Relaxed structures from a DFT study of Al(CH3)3Cl adsorbed on Ru(0001)

They can include metastable forms and reference structures, such as a clean host or a free molecule. Learned potentials proposed many of the starting structures, and made any amorphous part.

A slab (AlC3ClH9Ru64), relaxed in rev-vdW-DF2 with the first 32 atoms held:
78
Lattice="10.8425 0 0 -5.4212 9.3898 0 0 0 25" pbc="T T F"
Ru 0 1.565 6
Ru 2.711 1.565 6
Ru 5.421 1.565 6
Ru 8.132 1.565 6
Ru -1.355 3.912 6
Ru 1.355 3.912 6
Ru 4.066 3.912 6
Ru 6.777 3.912 6
Ru -2.711 6.26 6
Ru 0 6.26 6
Ru 2.711 6.26 6
Ru 5.421 6.26 6
Ru -4.066 8.607 6
Ru -1.355 8.607 6
Ru 1.355 8.607 6
Ru 4.066 8.607 6
Ru 1.355 0.783 8.138
Ru 4.066 0.783 8.138
Ru 6.777 0.783 8.138
Ru 9.487 0.783 8.138
Ru 0 3.13 8.138
Ru 2.711 3.13 8.138
Ru 5.421 3.13 8.138
Ru 8.132 3.13 8.138
Ru -1.355 5.477 8.138
Ru 1.355 5.477 8.138
Ru 4.066 5.477 8.138
Ru 6.777 5.477 8.138
Ru -2.711 7.825 8.138
Ru 0 7.825 8.138
Ru 2.711 7.825 8.138
Ru 5.421 7.825 8.138
Ru 0.008 1.558 10.266
Ru 2.718 1.56 10.273
Ru 5.426 1.565 10.276
Ru 8.144 1.563 10.276
Ru -1.351 3.91 10.267
Ru 1.365 3.909 10.263
Ru 4.076 3.911 10.274
Ru 6.782 3.899 10.265
Ru -2.696 6.253 10.264
Ru 0.007 6.255 10.273
Ru 2.723 6.257 10.274
Ru 5.42 6.253 10.265
Ru -4.058 8.61 10.267
Ru -1.342 8.608 10.267
Ru 1.365 8.6 10.278
Ru 4.064 8.608 10.261
Ru 1.359 0.817 12.33
Ru 4.075 0.788 12.331
Ru 6.784 0.782 12.337
Ru 9.487 0.786 12.333
Ru 0.003 3.129 12.331
Ru 2.703 3.102 12.323
Ru 5.431 3.099 12.329
Ru 8.139 3.121 12.332
Ru -1.323 5.457 12.329
Ru 1.333 5.48 12.322
Ru 6.803 5.487 12.328
Ru 0.013 7.822 12.329
Ru 2.695 7.843 12.329
Ru 5.446 7.838 12.331
Ru 4.048 5.461 12.378
Ru -2.717 7.816 12.353
C 6.736 7.026 14.081
H 6.73 5.918 14.334
H 5.775 7.582 14.329
H -3.253 7.518 14.599
Cl 3.896 5.346 14.911
Al 5.495 6.345 16.144
H 4.303 8.626 16.092
H 6.962 4.232 16.22
C 4.887 8.064 16.838
C 6.706 5.034 16.929
H 5.731 8.697 17.154
H 7.645 5.501 17.266
H 4.239 7.918 17.718
H 6.243 4.558 17.809

A slab (AlC3ClH9Ru64), relaxed in rev-vdW-DF2 with the first 32 atoms held:
78
Lattice="10.8425 0 0 -5.4212 9.3898 0 0 0 25" pbc="T T F"
Ru 0 1.565 6
Ru 2.711 1.565 6
Ru 5.421 1.565 6
Ru 8.132 1.565 6
Ru -1.355 3.912 6
Ru 1.355 3.912 6
Ru 4.066 3.912 6
Ru 6.777 3.912 6
Ru -2.711 6.26 6
Ru 0 6.26 6
Ru 2.711 6.26 6
Ru 5.421 6.26 6
Ru -4.066 8.607 6
Ru -1.355 8.607 6
Ru 1.355 8.607 6
Ru 4.066 8.607 6
Ru 1.355 0.783 8.138
Ru 4.066 0.783 8.138
Ru 6.777 0.783 8.138
Ru 9.487 0.783 8.138
Ru 0 3.13 8.138
Ru 2.711 3.13 8.138
Ru 5.421 3.13 8.138
Ru 8.132 3.13 8.138
Ru -1.355 5.477 8.138
Ru 1.355 5.477 8.138
Ru 4.066 5.477 8.138
Ru 6.777 5.477 8.138
Ru -2.711 7.825 8.138
Ru 0 7.825 8.138
Ru 2.711 7.825 8.138
Ru 5.421 7.825 8.138
Ru 0.006 1.561 10.277
Ru 2.721 1.561 10.269
Ru 5.429 1.559 10.268
Ru 8.139 1.559 10.265
Ru -1.346 3.91 10.268
Ru 1.362 3.905 10.277
Ru 4.069 3.913 10.268
Ru 6.784 3.911 10.271
Ru -2.705 6.257 10.273
Ru 0.001 6.253 10.257
Ru 2.721 6.25 10.267
Ru 5.425 6.257 10.265
Ru -4.062 8.6 10.278
Ru -1.356 8.611 10.276
Ru 1.363 8.611 10.266
Ru 4.077 8.604 10.286
Ru 1.35 0.795 12.329
Ru 4.079 0.824 12.325
Ru 6.783 0.817 12.327
Ru 9.5 0.791 12.333
Ru 0.001 3.116 12.333
Ru 2.719 3.113 12.332
Ru 5.42 3.131 12.332
Ru 8.135 3.131 12.33
Ru -1.374 5.422 12.317
Ru 1.345 5.466 12.344
Ru 4.099 5.465 12.331
Ru 6.764 5.456 12.328
Ru 0.026 7.836 12.314
Ru 2.726 7.833 12.341
Ru 5.42 7.821 12.331
Ru -2.718 7.823 12.373
H -2.064 8.388 14.223
Cl 1.247 7.034 14.339
H -2.262 6.526 14.529
C -2.293 7.55 14.949
H -3.272 7.723 15.418
H 5.439 0.719 15.459
Al -0.675 7.719 16.144
C 5.432 0.148 16.403
H 6.457 0.158 16.805
H -0.455 5.225 16.768
H 4.799 0.711 17.11
C -0.329 6.178 17.307
H 0.689 6.196 17.727
H -1.033 6.163 18.156

A slab (AlC3ClH9Ru64), relaxed in rev-vdW-DF2 with the first 32 atoms held:
78
Lattice="10.8425 0 0 -5.4212 9.3898 0 0 0 25" pbc="T T F"
Ru 0 1.565 6
Ru 2.711 1.565 6
Ru 5.421 1.565 6
Ru 8.132 1.565 6
Ru -1.355 3.912 6
Ru 1.355 3.912 6
Ru 4.066 3.912 6
Ru 6.777 3.912 6
Ru -2.711 6.26 6
Ru 0 6.26 6
Ru 2.711 6.26 6
Ru 5.421 6.26 6
Ru -4.066 8.607 6
Ru -1.355 8.607 6
Ru 1.355 8.607 6
Ru 4.066 8.607 6
Ru 1.355 0.783 8.138
Ru 4.066 0.783 8.138
Ru 6.777 0.783 8.138
Ru 9.487 0.783 8.138
Ru 0 3.13 8.138
Ru 2.711 3.13 8.138
Ru 5.421 3.13 8.138
Ru 8.132 3.13 8.138
Ru -1.355 5.477 8.138
Ru 1.355 5.477 8.138
Ru 4.066 5.477 8.138
Ru 6.777 5.477 8.138
Ru -2.711 7.825 8.138
Ru 0 7.825 8.138
Ru 2.711 7.825 8.138
Ru 5.421 7.825 8.138
Ru -1.349 3.913 10.236
Ru 0.009 1.556 10.277
Ru 2.715 1.558 10.27
Ru 5.431 1.558 10.271
Ru 8.137 1.557 10.279
Ru 1.368 3.907 10.265
Ru 4.074 3.905 10.27
Ru 6.777 3.907 10.265
Ru -2.7 6.257 10.271
Ru 0.003 6.257 10.271
Ru 2.715 6.257 10.274
Ru 5.431 6.258 10.275
Ru -4.059 8.604 10.268
Ru -1.347 8.601 10.266
Ru 1.363 8.604 10.269
Ru 4.073 8.601 10.27
Ru 1.391 0.776 12.326
Ru 4.066 0.775 12.335
Ru 6.748 0.776 12.327
Ru 0.009 3.148 12.338
Ru 2.721 3.126 12.327
Ru 5.42 3.126 12.327
Ru 8.132 3.15 12.341
Ru 1.382 5.49 12.324
Ru 4.069 5.471 12.331
Ru 6.759 5.487 12.325
Ru -2.71 7.83 12.329
Ru 0.006 7.831 12.331
Ru 2.703 7.794 12.325
Ru 5.437 7.799 12.325
Ru 9.491 0.755 12.369
Ru -1.352 5.463 12.369
C -1.338 3.83 14.088
H -0.369 3.278 14.322
H 8.55 3.267 14.341
H -1.337 4.815 14.606
Cl 9.447 0.531 14.9
H 1.319 2.465 15.993
Al -1.252 2.413 16.137
H 7.036 2.676 16.315
C 0.572 2.707 16.766
C 7.889 2.826 16.995
H 0.732 3.752 17.075
H 7.86 3.869 17.35
H 0.786 2.069 17.639
H 7.728 2.177 17.87

A slab (AlC3ClH9Ru64), relaxed in rev-vdW-DF2 with the first 32 atoms held:
78
Lattice="10.8425 0 0 -5.4212 9.3898 0 0 0 25" pbc="T T F"
Ru 0 1.565 6
Ru 2.711 1.565 6
Ru 5.421 1.565 6
Ru 8.132 1.565 6
Ru -1.355 3.912 6
Ru 1.355 3.912 6
Ru 4.066 3.912 6
Ru 6.777 3.912 6
Ru -2.711 6.26 6
Ru 0 6.26 6
Ru 2.711 6.26 6
Ru 5.421 6.26 6
Ru -4.066 8.607 6
Ru -1.355 8.607 6
Ru 1.355 8.607 6
Ru 4.066 8.607 6
Ru 1.355 0.783 8.138
Ru 4.066 0.783 8.138
Ru 6.777 0.783 8.138
Ru 9.487 0.783 8.138
Ru 0 3.13 8.138
Ru 2.711 3.13 8.138
Ru 5.421 3.13 8.138
Ru 8.132 3.13 8.138
Ru -1.355 5.477 8.138
Ru 1.355 5.477 8.138
Ru 4.066 5.477 8.138
Ru 6.777 5.477 8.138
Ru -2.711 7.825 8.138
Ru 0 7.825 8.138
Ru 2.711 7.825 8.138
Ru 5.421 7.825 8.138
Ru 0.003 1.563 10.282
Ru 2.712 1.558 10.266
Ru 5.432 1.558 10.268
Ru 8.142 1.561 10.28
Ru -1.349 3.91 10.283
Ru 1.366 3.912 10.266
Ru 4.072 3.904 10.278
Ru 6.778 3.912 10.265
Ru -2.699 6.253 10.266
Ru 0.003 6.253 10.266
Ru 2.715 6.258 10.278
Ru 5.431 6.259 10.279
Ru -4.06 8.609 10.267
Ru -1.349 8.603 10.267
Ru 1.361 8.607 10.267
Ru 4.072 8.604 10.267
Ru 1.395 0.761 12.319
Ru 4.068 0.779 12.332
Ru 6.747 0.761 12.319
Ru 2.737 3.128 12.322
Ru 5.402 3.129 12.323
Ru -1.347 5.517 12.324
Ru 1.367 5.492 12.325
Ru 4.071 5.471 12.328
Ru 6.772 5.493 12.322
Ru -2.704 7.822 12.332
Ru -0.003 7.821 12.332
Ru 2.702 7.797 12.324
Ru 5.435 7.799 12.324
Ru 9.488 0.739 12.359
Ru 8.095 3.15 12.356
Ru 0.047 3.152 12.36
H 0.151 2.426 14.162
H 8.558 3.585 14.188
H 7.252 2.284 14.658
Cl 9.48 0.231 14.773
H -0.023 4.19 14.821
C 7.919 3.093 14.999
C 0.215 3.138 15.052
H 1.247 3.066 15.419
H 7.313 3.905 15.424
Al 9.482 2.279 15.967
C 9.45 1.814 17.87
H 8.551 1.234 18.13
H -0.514 1.217 18.155
H -1.392 2.72 18.497

A slab (AlC3ClH9Ru64), relaxed in rev-vdW-DF2 with the first 32 atoms held:
78
Lattice="10.8425 0 0 -5.4212 9.3898 0 0 0 25" pbc="T T F"
Ru 0 1.565 6
Ru 2.711 1.565 6
Ru 5.421 1.565 6
Ru 8.132 1.565 6
Ru -1.355 3.912 6
Ru 1.355 3.912 6
Ru 4.066 3.912 6
Ru 6.777 3.912 6
Ru -2.711 6.26 6
Ru 0 6.26 6
Ru 2.711 6.26 6
Ru 5.421 6.26 6
Ru -4.066 8.607 6
Ru -1.355 8.607 6
Ru 1.355 8.607 6
Ru 4.066 8.607 6
Ru 1.355 0.783 8.138
Ru 4.066 0.783 8.138
Ru 6.777 0.783 8.138
Ru 9.487 0.783 8.138
Ru 0 3.13 8.138
Ru 2.711 3.13 8.138
Ru 5.421 3.13 8.138
Ru 8.132 3.13 8.138
Ru -1.355 5.477 8.138
Ru 1.355 5.477 8.138
Ru 4.066 5.477 8.138
Ru 6.777 5.477 8.138
Ru -2.711 7.825 8.138
Ru 0 7.825 8.138
Ru 2.711 7.825 8.138
Ru 5.421 7.825 8.138
Ru 1.367 8.607 10.249
Ru 0.005 1.555 10.276
Ru 2.723 1.563 10.274
Ru 5.424 1.562 10.276
Ru 8.141 1.557 10.277
Ru -1.348 3.913 10.265
Ru 1.358 3.907 10.277
Ru 4.074 3.913 10.269
Ru 6.788 3.904 10.277
Ru -2.695 6.253 10.256
Ru -0.001 6.253 10.257
Ru 2.73 6.257 10.261
Ru 5.414 6.259 10.261
Ru -4.064 8.609 10.251
Ru -1.349 8.606 10.271
Ru 4.072 8.597 10.28
Ru 1.386 0.834 12.317
Ru 4.071 0.802 12.323
Ru 6.759 0.832 12.317
Ru 0.017 3.146 12.322
Ru 2.719 3.135 12.329
Ru 5.422 3.135 12.329
Ru 8.126 3.147 12.322
Ru -1.355 5.444 12.323
Ru 1.354 5.432 12.311
Ru 6.779 5.433 12.31
Ru 4.069 5.462 12.338
Ru -2.725 7.833 12.338
Ru 0.024 7.837 12.339
Ru 9.49 0.808 12.381
Ru 2.624 7.784 12.419
Ru 5.516 7.788 12.417
C -4.102 7.774 14.241
H -2.925 7.806 14.199
H 0.216 7.811 14.201
C 1.394 7.778 14.243
Al 4.067 8.058 14.462
H 1.533 6.86 14.84
H 6.596 6.856 14.835
Cl 9.486 0.932 14.874
H -4.263 8.649 14.899
H 1.554 8.654 14.9
H 4.053 6.069 16.091
C 4.067 7.164 16.209
H 4.963 7.429 16.791
H 3.189 7.453 16.806
